Relaxed surfaces of MnRhGe (Pnma)

Miller indices refer to the conventional cell with roughly a = 6.2 Å, b = 4.0 Å, c = 7.3 Å. A slab's termination, or an adsorbate's site, needn't be the most stable one. Unless it was free, the lattice is the bulk crystal's, which may come from another functional.

A (101) slab (12 Ge, 12 Mn and 12 Rh atoms, net moment 48.5 μB), relaxed in r2SCAN:
36
Lattice="3.9147 0 0 0 9.6291 0 0 0 27.1758" pbc="T T F"
Ge 0.979 7.388 7.107
Mn 2.936 9.206 7.456
Mn 0.979 4.747 7.69
Rh 2.936 2.555 7.884
Ge 0.979 1.262 8.118
Rh 2.936 6.686 8.393
Rh 0.979 8.684 9.299
Ge 2.936 4.458 9.415
Rh 0.979 3.096 9.927
Mn 2.936 1.003 10.145
Mn 0.979 6.043 10.492
Ge 2.936 7.939 10.526
Ge 0.979 1.738 11.916
Mn 2.936 3.636 11.962
Mn 0.979 8.688 12.263
Rh 2.936 6.534 12.512
Ge 0.979 5.191 13.046
Rh 2.936 0.978 13.124
Rh 0.979 2.987 14.052
Ge 2.936 8.403 14.13
Rh 0.979 7.059 14.664
Mn 2.936 4.906 14.912
Mn 0.979 0.329 15.213
Ge 2.936 2.226 15.26
Ge 0.979 5.655 16.649
Mn 2.936 7.551 16.684
Mn 0.979 2.962 17.031
Rh 2.936 0.868 17.249
Ge 0.979 9.135 17.761
Rh 2.936 4.91 17.877
Rh 0.979 6.908 18.783
Ge 2.936 2.703 19.057
Rh 0.979 1.41 19.291
Mn 2.936 8.846 19.486
Mn 0.979 4.388 19.72
Ge 2.936 6.206 20.069

A (100) slab (8 Ge, 8 Mn and 8 Rh atoms, net moment 31.8 μB), relaxed in r2SCAN:
24
Lattice="3.9147 0 0 0 7.3854 0 0 0 26.3197" pbc="T T F"
Mn 0.979 5.476 7.65
Ge 2.936 6.846 8.243
Ge 0.979 3.037 8.389
Rh 0.979 0.668 8.88
Rh 2.936 4.398 9.081
Mn 2.936 1.789 10.003
Mn 0.979 5.942 10.421
Rh 0.979 3.242 10.974
Ge 2.936 4.582 11.541
Ge 0.979 0.876 11.618
Rh 2.936 6.918 12.223
Mn 2.936 2.297 12.978
Mn 0.979 5.088 13.342
Rh 0.979 0.467 14.097
Ge 2.936 6.51 14.702
Ge 0.979 2.804 14.779
Rh 2.936 4.143 15.346
Mn 2.936 1.443 15.898
Mn 0.979 5.596 16.317
Rh 0.979 2.987 17.239
Rh 2.936 6.717 17.44
Ge 2.936 4.349 17.931
Ge 0.979 0.54 18.076
Mn 2.936 1.909 18.669

A (210) slab (20 Ge, 20 Mn and 20 Rh atoms, net moment 83.4 μB), relaxed in r2SCAN:
60
Lattice="7.3854 0 0 0 9.9737 0 0 0 25.4171" pbc="T T F"
Mn 1.667 1.996 7.507
Ge 3.24 4.316 7.468
Mn 2.025 6.983 7.507
Ge 0.453 9.303 7.468
Rh 0.882 4.567 7.862
Rh 2.811 9.554 7.862
Ge 4.261 1.514 8.137
Ge 6.817 6.501 8.137
Mn 5.673 3.746 8.296
Mn 5.405 8.733 8.296
Rh 6.644 1.16 8.697
Rh 4.434 6.146 8.697
Ge 0.636 3.018 9.707
Ge 3.057 8.005 9.707
Mn 1.536 0.442 9.951
Rh 3.133 2.86 10.009
Mn 2.157 5.428 9.951
Rh 0.559 7.847 10.009
Rh 4.216 0.132 10.342
Rh 6.862 5.119 10.342
Ge 4.523 4.715 10.848
Ge 6.555 9.702 10.848
Mn 5.763 2.338 10.913
Mn 5.315 7.325 10.913
Ge 2.847 1.409 11.988
Ge 0.845 6.396 11.988
Mn 1.385 3.752 12.26
Mn 2.308 8.739 12.26
Rh 0.464 0.97 12.542
Rh 3.229 5.957 12.542
Rh 4.156 3.262 12.875
Rh 6.922 8.249 12.875
Mn 5.077 0.48 13.157
Mn 6.001 5.467 13.157
Ge 6.54 2.823 13.429
Ge 4.538 7.81 13.429
Mn 2.07 1.894 14.504
Mn 1.623 6.881 14.504
Ge 2.862 4.504 14.569
Ge 0.831 9.491 14.569
Rh 0.523 4.1 15.075
Rh 3.169 9.087 15.075
Rh 6.826 1.372 15.408
Rh 4.252 6.359 15.408
Mn 5.229 3.791 15.466
Mn 5.849 8.778 15.466
Ge 4.329 1.214 15.71
Ge 6.749 6.201 15.71
Rh 2.952 3.073 16.721
Rh 0.741 8.059 16.721
Mn 1.98 0.486 17.121
Mn 1.713 5.473 17.121
Ge 0.568 2.718 17.28
Ge 3.124 7.705 17.28
Rh 6.504 4.652 17.555
Rh 4.574 9.639 17.555
Mn 5.36 2.236 17.91
Ge 4.145 4.903 17.949
Mn 5.718 7.223 17.91
Ge 6.933 9.89 17.949

A (201) slab (16 Ge, 16 Mn and 16 Rh atoms, net moment 64.2 μB), relaxed in r2SCAN:
48
Lattice="3.9147 0 0 0 16.011 0 0 0 25.0885" pbc="T T F"
Ge 0.979 2.277 7.095
Rh 2.936 3.641 7.319
Mn 0.979 5.685 7.773
Ge 0.979 8.378 7.956
Mn 0.979 13.145 8.209
Rh 0.979 0.089 8.259
Ge 2.936 14.708 8.287
Mn 2.936 9.997 8.78
Mn 2.936 1.593 8.986
Rh 2.936 7.3 8.969
Rh 0.979 3.434 9.425
Ge 2.936 4.891 9.394
Rh 2.936 12.723 9.923
Ge 0.979 11.252 10.068
Rh 0.979 8.841 10.45
Mn 0.979 14.796 10.52
Ge 0.979 1.409 10.799
Mn 0.979 6.011 10.838
Ge 2.936 7.786 11.401
Mn 2.936 3.248 11.507
Rh 2.936 0.39 11.834
Mn 2.936 10.445 11.81
Ge 2.936 13.977 12.084
Rh 0.979 12.525 12.187
Rh 2.936 5.87 12.901
Ge 0.979 4.419 13.004
Rh 0.979 1.995 13.255
Mn 0.979 7.95 13.279
Mn 0.979 15.148 13.582
Ge 0.979 10.61 13.688
Ge 2.936 0.976 14.289
Mn 2.936 12.384 14.251
Mn 2.936 3.6 14.568
Rh 2.936 9.555 14.638
Ge 2.936 7.144 15.02
Rh 0.979 5.673 15.165
Ge 0.979 13.504 15.694
Rh 2.936 14.962 15.663
Mn 0.979 0.792 16.102
Rh 0.979 11.095 16.12
Mn 0.979 8.399 16.308
Rh 2.936 2.296 16.83
Ge 0.979 3.687 16.802
Mn 2.936 5.25 16.879
Ge 2.936 10.017 17.133
Mn 2.936 12.71 17.316
Rh 0.979 14.754 17.769
Ge 2.936 0.108 17.993

A (112) slab (20 Ge, 20 Mn and 20 Rh atoms, net moment 81.5 μB), relaxed in r2SCAN:
60
Lattice="7.3145 0 0 -3.1242 9.9139 0 0 0 25.5922" pbc="T T F"
Ge 2.478 2.319 7.227
Ge -0.264 4.806 7.231
Rh 1.175 6.759 7.367
Mn 4.55 4.018 7.679
Rh 1.622 0.172 7.841
Mn 3.216 8.938 7.786
Rh 4.496 1.222 8.011
Mn -0.206 2.242 8.102
Ge 3.362 6.265 8.225
Ge 0.552 8.865 8.202
Mn -1.415 6.989 8.341
Rh 1.86 4.271 8.47
Rh -0.811 4.592 9.664
Ge 0.324 0.114 9.813
Ge 5.1 2.623 9.849
Mn 2.472 1.812 9.933
Mn 1.243 6.696 10.001
Rh 3.865 7.711 10.219
Rh -0.694 8.821 10.366
Mn 1.884 9.872 10.499
Mn 3.826 4.875 10.67
Ge 1.261 4.062 10.829
Ge -1.375 6.558 10.952
Rh -0.153 2.1 11.095
Rh 4.389 2.36 12.121
Ge 2.962 0.395 12.208
Ge 2.441 7.784 12.184
Mn -2.769 9.486 12.438
Mn -0.876 4.41 12.58
Rh 1.787 5.51 12.697
Rh 4.499 6.61 12.895
Mn -0.153 7.71 13.012
Mn 1.74 2.634 13.154
Ge 6.447 1.811 13.384
Ge 3.844 4.336 13.408
Rh 1.896 9.759 13.471
Rh 2.249 0.106 14.498
Ge 0.346 5.562 14.641
Ge -2.29 8.058 14.763
Mn 2.46 7.245 14.922
Mn 4.402 2.248 15.094
Rh -0.335 3.299 15.227
Rh 2.421 4.408 15.373
Mn 5.043 5.423 15.591
Mn 6.937 0.394 15.659
Ge 1.185 9.497 15.743
Ge 1.771 2.092 15.78
Rh -0.218 7.528 15.929
Rh 4.425 7.849 17.123
Mn 0.386 5.131 17.251
Ge 5.733 3.255 17.39
Ge 2.924 5.855 17.368
Mn -0.823 9.877 17.49
Rh 4.913 0.984 17.582
Rh 0.473 2.034 17.751
Mn 3.07 3.182 17.807
Mn 1.735 8.102 17.913
Rh 5.111 5.361 18.226
Ge -0.765 7.314 18.361
Ge 3.807 9.8 18.365
